Relaxed surfaces of Ag4PAsS6 (Cm)

Miller indices refer to the conventional cell with roughly a = 6.8 Å, b = 11.1 Å, c = 7.0 Å, beta = 98.7°. A slab's termination, or an adsorbate's site, needn't be the most stable one. Unless it was free, the lattice is the bulk crystal's, which may come from another functional.

A (010) slab (8 Ag, 2 As, 2 P and 12 S atoms), relaxed in r2SCAN:
24
Lattice="6.9058 0 0 -1.2238 6.8106 0 0 0 23.3992" pbc="T T F"
S 2.163 0.749 7.016
S 4.287 4.528 7.263
Ag 2.193 3.118 7.741
Ag 3.152 6.678 7.737
As 1.012 0.106 8.786
S 5.665 1.864 8.892
P 5.284 3.845 8.914
S 0.393 4.589 8.875
S 2.241 0.867 10.533
S 4.369 4.52 10.639
Ag 4.637 0.122 10.693
Ag 1.98 3.366 10.714
Ag 1.184 0.122 12.707
Ag 5.433 3.366 12.685
S 0.916 4.52 12.76
S 5.694 0.867 12.867
S 2.212 1.864 14.507
P 1.831 3.845 14.485
S 3.846 4.589 14.525
As 4.465 0.106 14.614
Ag 5.646 3.118 15.659
Ag -0.301 6.678 15.662
S 0.834 4.528 16.136
S 5.616 0.749 16.383

A (11-1) slab (12 Ag, 3 As, 3 P and 18 S atoms), relaxed in r2SCAN with the first 14 atoms held:
36
Lattice="6.5292 0 0 3.0049 8.3451 0 0 0 29.1045" pbc="T T F"
Ag 6.158 6.527 11.983
Ag 1.057 2.745 12.338
S 4.367 0.294 12.98
Ag 3.224 7.584 13.476
S 6.269 4.59 13.583
As 4.165 3.925 13.912
S 1.51 1.323 14.433
P 3.448 0.731 14.763
S 3.342 5.644 15.071
S 4.509 2.344 15.708
Ag 7.421 5.155 15.742
S 6.658 7.654 16.173
Ag 6.806 1.569 16.767
Ag 4.709 6.132 17.121
S 3.686 5.322 8.217
Ag 2.926 3.06 8.299
S 2.591 0.772 8.707
As 0.422 0.479 9.072
Ag 5.845 4.378 9.267
S 7.37 6.331 9.658
P 2.722 5.681 10.014
S 6.219 2.177 10.325
Ag 3.696 1.636 10.849
S 3.769 7.314 10.892
S 3.021 4.238 11.406
S 1.522 3.679 17.854
S 3.262 7.927 18.227
Ag 3.976 2.768 18.309
As 7.712 7.262 18.706
S 5.246 4.796 19.332
P 7.206 4.307 19.642
S 3.807 0.642 19.849
Ag 1.371 0.916 19.892
S 8.273 5.892 20.459
Ag 5.482 1.891 20.88
S 7.537 3.024 21.237

A (111) slab (12 Ag, 3 As, 3 P and 18 S atoms), relaxed in r2SCAN with the first 12 atoms held:
36
Lattice="6.5292 0 0 2.2299 9.6949 0 0 0 26.0601" pbc="T T F"
Ag 5.326 8.834 11.317
S 2.231 6.183 11.824
As 3.39 3.638 11.895
S 2.945 9.494 12.279
S 5.494 4.072 12.498
P 2.026 7.805 12.999
Ag 6.646 2.032 13.405
S 6.617 8.227 13.529
S 2.567 2.774 13.779
Ag 5.383 5.964 14.15
Ag 3.934 0.83 14.593
S 3.087 7.134 14.743
S 2.613 0.776 7.488
As 5.852 8.292 7.566
S 7.993 8.645 7.875
S 3.387 3.984 8.23
Ag 5.703 3.67 8.748
P 2.731 2.211 8.968
S 5.042 7.257 9.403
Ag 2.435 7.088 9.493
Ag 6.174 0.269 9.94
S 0.924 2.551 9.89
S 3.886 1.511 10.584
Ag 6.392 5.726 10.795
Ag 2.575 4.582 15.566
S 5.935 1.998 15.976
As 2.727 9.189 16.124
S 6.661 5.288 16.231
S 4.889 9.575 16.666
P 5.881 3.639 17.244
Ag 6.238 7.571 17.16
S 3.884 4.008 17.743
Ag 2.215 2.027 17.768
Ag 3.324 6.32 17.924
S 2.019 8.32 18.029
S 6.9 3.268 18.91

A (13-1) slab (16 Ag, 4 As, 4 P and 24 S atoms), relaxed in r2SCAN with the first 23 atoms held:
48
Lattice="8.8696 0 0 2.2336 9.6941 0 0 0 28.5691" pbc="T T F"
Ag 5.174 7.745 12.275
As 7.337 4.772 12.399
Ag 0.729 1.567 12.685
P 4.09 3.998 12.939
Ag 1.592 6.836 13.068
Ag 6.016 0.508 13.262
S 5.966 3.138 13.537
S 3.99 5.922 13.65
S 2.821 2.715 13.832
S 10.648 9.34 13.919
S 8.676 5.38 14.077
S 6.464 8.752 14.278
Ag 9.598 3.394 15.307
As 2.892 0.421 15.431
Ag 7.386 6.91 15.716
P 10.747 9.341 15.97
Ag 6.016 2.485 16.1
Ag 3.804 5.852 16.294
S 3.754 8.481 16.569
S 8.414 1.571 16.681
S 6.202 4.989 16.95
S 9.479 8.058 16.863
S 4.23 1.029 17.108
Ag 6.055 8.142 7.926
S 8.403 8.453 7.883
S 3.838 7.372 8.086
As 2.845 9.018 9.22
Ag 5.019 6.088 9.906
P 8.464 8.41 9.896
S 10.35 7.536 10.456
Ag 3.932 1.286 10.609
S 6.302 0.596 10.684
Ag 1.544 4.979 10.785
S 7.259 7.032 10.831
S 3.951 3.967 10.872
S 4.15 9.617 10.956
S 8.58 3.381 11.208
S 1.88 4.616 17.268
Ag 7.079 8.498 18.105
Ag 3.472 3.078 18.23
As 9.415 5.915 18.562
Ag 3.75 7.405 18.873
P 6.416 4.969 19.027
S 8.253 4.204 19.598
S 6.143 6.888 19.746
S 5.273 3.557 20.005
S 1.777 6.671 20.272
Ag 3.4 4.961 20.419
